Relaxed structures: LaTeO3F

A uniaxial stress strained LaTeO3F along [100]. Positive strain is tensile. Indices refer to the conventional cell of the ordered crystal (P-1). The atoms and the rest of the lattice relaxed, so that the only stress is the imposed one.

LaTeO3F (P-1), -0.5% uniaxial strain along [100], relaxed in r2SCAN:
{"group": "P-1", "cell": {"a": 4.61, "b": 6.931, "c": 7.388, "alpha": 93.88, "beta": 97.12, "gamma": 94.63}, "sites": [["F", "2i", 0.4457, 0.8129, 0.7767], ["La", "2i", 0.0566, 0.1397, 0.2623], ["O", "2i", 0.0085, 0.1835, 0.9294], ["O", "2i", 0.0809, 0.4889, 0.2751], ["O", "2i", 0.1667, 0.169, 0.5932], ["Te", "2i", 0.2147, 0.356, 0.794]]}

LaTeO3F (P-1), -0.5% uniaxial strain along [100], relaxed in PBEsol:
{"group": "P-1", "cell": {"a": 4.605, "b": 6.887, "c": 7.378, "alpha": 93.65, "beta": 95.96, "gamma": 98.1}, "sites": [["F", "2i", 0.4362, 0.8131, 0.7612], ["La", "2i", 0.0582, 0.1372, 0.2617], ["O", "2i", 0.0178, 0.1827, 0.934], ["O", "2i", 0.1066, 0.4909, 0.2685], ["O", "2i", 0.1493, 0.1778, 0.5898], ["Te", "2i", 0.2042, 0.3705, 0.7899]]}

LaTeO3F (P-1), +0.5% uniaxial strain along [100], relaxed in r2SCAN:
{"group": "P-1", "cell": {"a": 4.654, "b": 6.936, "c": 7.405, "alpha": 93.52, "beta": 96.58, "gamma": 95.77}, "sites": [["F", "2i", 0.4437, 0.8191, 0.7696], ["La", "2i", 0.0564, 0.1388, 0.2613], ["O", "2i", 0.0152, 0.1842, 0.9308], ["O", "2i", 0.0841, 0.4881, 0.2722], ["O", "2i", 0.1548, 0.1733, 0.591], ["Te", "2i", 0.2108, 0.3601, 0.7905]]}

LaTeO3F (P-1), +0.5% uniaxial strain along [100], relaxed in PBEsol:
{"group": "P-1", "cell": {"a": 4.651, "b": 6.884, "c": 7.393, "alpha": 93.25, "beta": 95.28, "gamma": 99.21}, "sites": [["F", "2i", 0.4348, 0.8201, 0.756], ["La", "2i", 0.0588, 0.1365, 0.2606], ["O", "2i", 0.0274, 0.1835, 0.9349], ["O", "2i", 0.109, 0.4909, 0.2652], ["O", "2i", 0.1386, 0.1815, 0.5872], ["Te", "2i", 0.2017, 0.3745, 0.7857]]}

LaTeO3F (P-1), +1% uniaxial strain along [100], relaxed in r2SCAN:
{"group": "P-1", "cell": {"a": 4.676, "b": 6.935, "c": 7.412, "alpha": 93.38, "beta": 96.31, "gamma": 96.29}, "sites": [["F", "2i", 0.4431, 0.8222, 0.7666], ["La", "2i", 0.0564, 0.1384, 0.2609], ["O", "2i", 0.0187, 0.1845, 0.9313], ["O", "2i", 0.0848, 0.488, 0.2709], ["O", "2i", 0.1505, 0.1751, 0.5901], ["Te", "2i", 0.2097, 0.362, 0.789]]}

LaTeO3F (P-1), +1% uniaxial strain along [100], relaxed in PBEsol:
{"group": "P-1", "cell": {"a": 4.675, "b": 6.882, "c": 7.4, "alpha": 93.02, "beta": 94.93, "gamma": 99.63}, "sites": [["F", "2i", 0.4347, 0.8236, 0.754], ["La", "2i", 0.059, 0.1361, 0.2599], ["O", "2i", 0.0327, 0.1839, 0.9351], ["O", "2i", 0.1089, 0.4907, 0.2635], ["O", "2i", 0.1338, 0.1829, 0.5858], ["Te", "2i", 0.2013, 0.376, 0.7834]]}

LaTeO3F (P-1), +1% uniaxial strain along [100], other dimensions held, relaxed in r2SCAN:
{"group": "P-1", "cell": {"a": 4.68, "b": 6.934, "c": 7.397, "alpha": 93.7, "beta": 96.9, "gamma": 95.26}, "sites": [["F", "2i", 0.4443, 0.8207, 0.7686], ["La", "2i", 0.0567, 0.1389, 0.2616], ["O", "2i", 0.0152, 0.1839, 0.9309], ["O", "2i", 0.0812, 0.4874, 0.2711], ["O", "2i", 0.1552, 0.1726, 0.5915], ["Te", "2i", 0.2112, 0.3586, 0.7922]]}

LaTeO3F (P-1), +1% uniaxial strain along [100], other dimensions held, relaxed in PBEsol:
{"group": "P-1", "cell": {"a": 4.676, "b": 6.889, "c": 7.388, "alpha": 93.42, "beta": 95.65, "gamma": 98.84}, "sites": [["F", "2i", 0.4355, 0.8216, 0.7553], ["La", "2i", 0.0591, 0.1368, 0.2609], ["O", "2i", 0.0267, 0.1831, 0.9349], ["O", "2i", 0.1064, 0.49, 0.2641], ["O", "2i", 0.1381, 0.1812, 0.5878], ["Te", "2i", 0.2014, 0.3733, 0.7874]]}
